Relaxed surfaces of NiSSe (Imma)

Miller indices refer to the conventional cell with roughly a = 7.1 Å, b = 6.7 Å, c = 9.6 Å. A slab's termination, or an adsorbate's site, needn't be the most stable one. Unless it was free, the lattice is the bulk crystal's, which may come from another functional.

A (110) slab with CO2H added as an adsorbate (1 C, 1 H, 8 Ni, 2 O, 8 S and 8 Se atoms), relaxed in r2SCAN with the first 12 atoms held:
28
Lattice="6.8034 0 0 0.075 6.803 0 0 0 21.5543" pbc="T T F"
Se 3.972 0.142 5.154
S 6.204 0.117 5.162
Ni 5.246 1.897 6.042
Se 0.134 3.495 6.014
Ni 5.283 5.144 6.01
S 3.819 3.531 6.102
Ni 3.671 3.655 8.346
S 5.37 5.103 8.25
Se 1.956 5.337 8.316
Ni 0.246 3.656 8.381
Se 5.343 1.945 8.462
S 1.95 2.217 8.48
Se 3.809 0.392 10.511
S 3.562 3.79 10.57
S 0.66 0.387 10.741
Ni 2.116 2.075 10.689
Ni 2.142 5.499 10.68
Se 0.432 3.781 10.755
Ni 3.993 0.518 12.893
S 2.286 1.884 12.935
Ni 0.588 0.487 12.96
Se 5.711 2.057 13.075
Se 2.385 5.684 13.082
S 5.742 5.895 13.27
H 0.622 5.091 15.032
C 5.61 5.675 15.094
O 6.703 5.189 15.673
O 4.599 5.912 15.679

A (110) slab (8 Ni, 8 S and 8 Se atoms), relaxed in r2SCAN with the first 12 atoms held:
24
Lattice="6.8034 0 0 0.075 6.803 0 0 0 21.5543" pbc="T T F"
Se 3.972 0.142 5.154
S 6.204 0.117 5.162
Ni 5.246 1.897 6.042
Se 0.134 3.495 6.014
Ni 5.283 5.144 6.01
S 3.819 3.531 6.102
Ni 3.671 3.655 8.346
S 5.37 5.103 8.25
Se 1.956 5.337 8.316
Ni 0.246 3.656 8.381
Se 5.343 1.945 8.462
S 1.95 2.217 8.48
Se 3.762 0.385 10.606
S 3.532 3.784 10.574
Ni 2.073 2.079 10.712
Se 0.411 3.811 10.739
Ni 2.108 5.501 10.675
S 0.604 0.397 10.802
Ni 0.564 0.473 13.044
Ni 3.812 0.471 13.016
S 2.194 1.919 12.958
Se 2.267 5.606 13.041
Se 5.579 1.728 13.903
S 5.656 6.297 13.884

A (110) slab with CO2H added as an adsorbate (1 C, 1 H, 8 Ni, 2 O, 8 S and 8 Se atoms), relaxed in r2SCAN with the first 12 atoms held:
28
Lattice="6.8034 0 0 0.075 6.803 0 0 0 21.5543" pbc="T T F"
Se 3.972 0.142 5.154
S 6.204 0.117 5.162
Ni 5.246 1.897 6.042
Se 0.134 3.495 6.014
Ni 5.283 5.144 6.01
S 3.819 3.531 6.102
Ni 3.671 3.655 8.346
S 5.37 5.103 8.25
Se 1.956 5.337 8.316
Ni 0.246 3.656 8.381
Se 5.343 1.945 8.462
S 1.95 2.217 8.48
S 3.529 3.781 10.561
Ni 2.062 2.088 10.714
Se 0.397 3.809 10.739
Ni 2.096 5.486 10.685
Se 3.755 0.371 10.84
S 0.59 0.395 11.023
S 2.202 2.051 12.905
Se 2.276 5.473 12.998
Ni 0.724 0.476 13.238
Ni 3.682 0.479 13.205
Se 5.597 1.737 13.857
S 5.667 6.342 13.929
O 1.06 0.528 15.212
O 3.317 0.533 15.216
C 2.19 0.551 15.758
H 2.183 0.588 16.859

A (110) slab with CO2H added as an adsorbate (1 C, 1 H, 8 Ni, 2 O, 8 S and 8 Se atoms), relaxed in r2SCAN with the first 12 atoms held:
28
Lattice="6.8034 0 0 0.075 6.803 0 0 0 21.5543" pbc="T T F"
Se 3.972 0.142 5.154
S 6.204 0.117 5.162
Ni 5.246 1.897 6.042
Se 0.134 3.495 6.014
Ni 5.283 5.144 6.01
S 3.819 3.531 6.102
Ni 3.671 3.655 8.346
S 5.37 5.103 8.25
Se 1.956 5.337 8.316
Ni 0.246 3.656 8.381
Se 5.343 1.945 8.462
S 1.95 2.217 8.48
Se 3.855 0.391 10.562
S 3.597 3.801 10.556
Ni 2.163 2.089 10.726
Ni 2.182 5.515 10.688
Se 0.495 3.822 10.758
S 0.718 0.409 11.139
S 2.483 2.001 12.917
Ni 4.05 0.494 12.959
Se 2.554 5.585 13
Ni 0.934 0.504 13.353
Se 5.704 1.744 13.985
S 5.821 6.364 14.019
O 1.289 0.739 15.247
O 2.987 6.011 15.602
C 2.14 0.093 15.958
H 2.133 0.42 17.014
